Relaxed structures from a DFT study of tBuCOOH adsorbed on bare TiN(100)

They can include metastable forms and reference structures, such as a clean host or a free molecule. Learned potentials proposed many of the starting structures, and made any amorphous part.

A slab (C5H10N52O2Ti52), relaxed in vdW-DF2 with the first 52 atoms held:
121
Lattice="11.0371 0 0 0 11.0371 0 0 0 27.6696" pbc="T T F"
N 0 0 5.124
Ti 2.122 0.424 5.124
N 4.245 0.849 5.124
Ti 6.367 1.274 5.124
N 8.491 1.698 5.124
Ti 10.613 2.122 5.124
N 1.698 2.547 5.124
Ti 3.821 2.972 5.124
N 5.943 3.396 5.124
Ti 8.065 3.821 5.124
N 10.188 4.245 5.124
Ti 1.274 4.67 5.124
N 3.396 5.094 5.124
Ti 5.519 5.519 5.124
N 7.641 5.943 5.124
Ti 9.763 6.367 5.124
N 0.849 6.792 5.124
Ti 2.972 7.217 5.124
N 5.094 7.641 5.124
Ti 7.217 8.065 5.124
N 9.339 8.491 5.124
Ti 0.424 8.915 5.124
N 2.547 9.339 5.124
Ti 4.67 9.763 5.124
N 6.792 10.188 5.124
Ti 8.915 10.613 5.124
Ti 0 0 7.288
N 2.122 0.424 7.288
Ti 4.245 0.849 7.288
N 6.367 1.274 7.288
Ti 8.491 1.698 7.288
N 10.613 2.122 7.288
Ti 1.698 2.547 7.288
N 3.821 2.972 7.288
Ti 5.943 3.396 7.288
N 8.065 3.821 7.288
Ti 10.188 4.245 7.288
N 1.274 4.67 7.288
Ti 3.396 5.094 7.288
N 5.519 5.519 7.288
Ti 7.641 5.943 7.288
N 9.763 6.367 7.288
Ti 0.849 6.792 7.288
N 2.972 7.217 7.288
Ti 5.094 7.641 7.288
N 7.217 8.065 7.288
Ti 9.339 8.491 7.288
N 0.424 8.915 7.288
Ti 2.547 9.339 7.288
N 4.67 9.763 7.288
Ti 6.792 10.188 7.288
N 8.915 10.613 7.288
Ti 3.82 2.97 9.444
Ti 5.528 5.518 9.448
Ti 9.771 6.326 9.447
Ti 7.214 8.067 9.447
Ti 4.66 9.764 9.446
N 11.034 0.006 9.5
Ti 2.086 0.419 9.457
N 4.243 0.851 9.481
Ti 6.397 1.28 9.453
N 8.492 1.7 9.5
Ti 10.588 2.14 9.475
N 1.693 2.546 9.483
N 5.953 3.396 9.485
Ti 8.112 3.805 9.464
N 10.189 4.242 9.457
Ti 1.234 4.661 9.452
N 3.392 5.09 9.479
N 7.646 5.937 9.483
N 0.847 6.794 9.481
Ti 2.973 7.216 9.451
N 5.094 7.64 9.476
N 9.339 8.487 9.479
Ti 0.421 8.93 9.454
N 2.541 9.34 9.481
N 6.796 10.19 9.477
Ti 8.938 10.646 9.453
Ti 4.247 0.853 11.508
Ti 1.7 2.547 11.514
Ti 5.941 3.391 11.515
Ti 3.402 5.09 11.507
Ti 7.643 5.938 11.516
Ti 0.851 6.794 11.514
Ti 5.093 7.637 11.513
Ti 9.334 8.485 11.5
Ti 2.541 9.348 11.519
Ti 6.788 10.182 11.503
N 2.128 0.428 11.642
N 6.36 1.267 11.64
N 10.632 2.155 11.569
N 3.823 2.973 11.647
N 8.062 3.823 11.637
N 1.287 4.678 11.625
N 5.52 5.518 11.648
N 9.764 6.371 11.625
N 2.973 7.215 11.646
N 7.214 8.062 11.646
N 0.421 8.909 11.647
N 4.666 9.762 11.645
N 8.894 10.575 11.565
Ti 8.492 1.699 11.681
Ti 11.026 11.023 11.685
Ti 10.203 4.266 11.787
H 10.25 4.275 13.55
O 10.723 0.249 13.747
O 8.794 1.441 13.746
C 9.793 0.91 14.341
H 0.167 2.846 15.653
H 1.066 1.319 15.761
C 9.923 1.077 15.87
H 8.648 2.85 16.004
C 0.201 1.867 16.138
H 10.86 10.145 16.122
H 7.781 1.332 16.257
H 9.1 10.13 16.327
C 8.72 1.856 16.447
C 10.011 10.705 16.517
H 0.324 2.017 17.213
H 8.84 1.964 17.528
H 10.129 10.802 17.599
